Relaxed structures from a DFT study of F on O's site next to F on O's site in Si2N2O (Cmc21)

They can include metastable forms, forms that only their symmetry keeps from distorting, and reference structures, such as a clean host or a free molecule. Many lattices were held, and may come from another functional. Learned potentials proposed many of the starting structures, and made any amorphous part.

A supercell with the defect (2 F, 64 N, 30 O and 64 Si atoms), relaxed in r2SCAN:
160
Lattice="4.4423 8.2515 -9.7118 -4.4423 -8.2515 -9.7118 -13.327 -2.7505 0" pbc="T T T"
N -1.84 -0.639 -18.711
Si -1.724 -0.77 -17.06
Si -11.596 -3.563 -17.007
Si -10.511 -0.813 -17.03
Si -7.34 -0.829 -17.013
O -8.93 -1.144 -16.824
F -13.308 -3.877 -16.72
N -11.395 -2.078 -16.226
N -6.421 -2.067 -16.247
N -2.453 -2.064 -16.243
N -6.949 0.674 -16.246
N -1.927 0.692 -16.233
Si -7.308 -4.676 -14.573
Si -6.027 -1.918 -14.579
Si -2.865 -1.923 -14.564
Si -10.468 0.831 -14.572
Si -7.317 0.829 -14.573
Si -1.576 0.828 -14.55
Si -10.454 -4.695 -14.54
Si -11.75 -1.93 -14.541
O -8.888 -4.347 -14.351
O -4.442 -1.592 -14.373
O -8.892 1.149 -14.335
O 0.002 1.141 -14.326
N -10.815 -6.204 -13.799
N -11.385 -3.447 -13.805
N -6.407 -3.42 -13.825
N -2.488 -3.428 -13.822
N -10.83 -0.682 -13.812
N -6.942 -0.676 -13.815
N -1.936 -0.686 -13.808
N -6.385 2.066 -13.818
N -2.497 2.067 -13.809
Si -2.882 -3.572 -12.151
Si -10.431 -6.358 -12.122
Si -7.28 -6.346 -12.126
Si -11.737 -3.591 -12.122
Si -6.045 -3.569 -12.15
Si -10.46 -0.817 -12.135
Si -7.316 -0.82 -12.142
Si -1.56 -0.833 -12.131
Si -6.009 1.922 -12.145
Si -2.866 1.923 -12.133
Si -1.572 4.679 -12.137
Si 1.571 4.692 -12.137
O -4.461 -3.821 -11.97
O -8.86 -6.715 -11.885
O -13.313 -3.914 -11.885
O -8.889 -1.139 -11.896
O -4.437 1.587 -11.894
O -0.001 4.356 -11.887
N -15.307 -7.575 -11.394
N -11.417 -7.57 -11.385
N -10.79 -4.828 -11.385
N -6.995 -4.797 -11.41
N -11.378 -2.069 -11.386
N -6.404 -2.059 -11.387
N -2.49 -2.069 -11.386
N -10.83 0.694 -11.387
N -6.944 0.69 -11.388
N -1.928 0.684 -11.387
N -6.365 3.437 -11.392
N -2.501 3.436 -11.384
N 1.942 6.205 -11.396
F -4.73 -5.746 -10.259
Si -5.584 -7.203 -9.796
Si -16.472 -10.207 -9.709
Si -14.989 -7.466 -9.712
Si -11.804 -7.442 -9.712
Si -10.437 -4.696 -9.704
Si -7.267 -4.708 -9.711
Si -11.741 -1.923 -9.711
Si -6.023 -1.92 -9.718
Si -2.876 -1.921 -9.716
Si -10.458 0.846 -9.715
Si -7.312 0.83 -9.715
Si -1.565 0.825 -9.71
Si -6.003 3.575 -9.723
Si -2.86 3.586 -9.709
Si -1.542 6.342 -9.714
Si 1.618 6.391 -9.722
O -4.449 -1.584 -9.481
O 0.01 1.139 -9.46
O -8.882 1.167 -9.463
O 0.03 6.686 -9.461
O -13.395 -7.215 -9.449
O -8.857 -4.459 -9.416
O -4.436 3.913 -9.448
N -15.467 -8.954 -8.951
N -11.377 -8.939 -8.962
N -10.89 -6.189 -8.958
N -11.348 -3.43 -8.962
N -6.402 -3.416 -8.958
N -2.517 -3.427 -8.956
N -10.829 -0.667 -8.96
N -6.944 -0.676 -8.957
N -1.945 -0.682 -8.959
N -6.37 2.063 -8.96
N -2.492 2.071 -8.961
N -6.965 4.792 -8.954
N -1.917 4.823 -8.965
N 1.952 4.848 -8.966
N -6.807 -6.195 -8.95
Si -10.458 -6.344 -7.298
Si -7.293 -6.32 -7.327
Si -11.741 -3.584 -7.291
Si -6.029 -3.577 -7.291
Si -2.889 -3.57 -7.285
Si -10.46 -0.825 -7.287
Si -7.315 -0.833 -7.286
Si -1.566 -0.831 -7.287
Si -6.004 1.894 -7.291
Si -2.854 1.923 -7.286
Si -1.571 4.684 -7.287
Si 1.583 4.677 -7.3
O -8.872 -6.672 -7.101
O -13.317 -3.912 -7.056
O -4.457 -3.899 -7.03
O -8.888 -1.146 -7.038
O -4.432 1.609 -7.032
O 0.009 4.396 -7.026
N -15.298 -7.572 -6.53
N -10.814 -4.828 -6.536
N -6.95 -4.822 -6.531
N -11.381 -2.071 -6.535
N -6.395 -2.07 -6.526
N -2.5 -2.066 -6.53
N -10.83 0.686 -6.53
N -6.935 0.674 -6.523
N -1.933 0.681 -6.534
N -6.41 3.4 -6.508
N -2.486 3.433 -6.536
Si -10.454 -4.676 -4.861
Si -7.311 -4.675 -4.859
Si -11.754 -1.926 -4.859
Si -6.021 -1.926 -4.853
Si -2.873 -1.916 -4.855
Si -10.457 0.819 -4.852
Si -1.573 0.829 -4.854
Si -7.311 0.814 -4.847
O -8.883 -4.356 -4.604
O -4.449 -1.593 -4.613
O -8.883 1.159 -4.621
O 0.002 1.151 -4.62
N -11.377 -3.435 -4.107
N -6.384 -3.438 -4.1
N -2.508 -3.431 -4.103
N -10.831 -0.688 -4.096
N -6.963 -0.696 -4.093
N -1.945 -0.679 -4.104
N -2.505 2.069 -4.107
Si -11.764 -3.589 -2.435
Si -10.505 -0.849 -2.405
Si -7.347 -0.839 -2.418
Si -1.552 -0.813 -2.427
O -13.32 -3.986 -2.21
O -8.921 -1.174 -2.164
N -11.467 -2.078 -1.662
N -6.386 -2.062 -1.672
N -1.827 0.71 -1.693
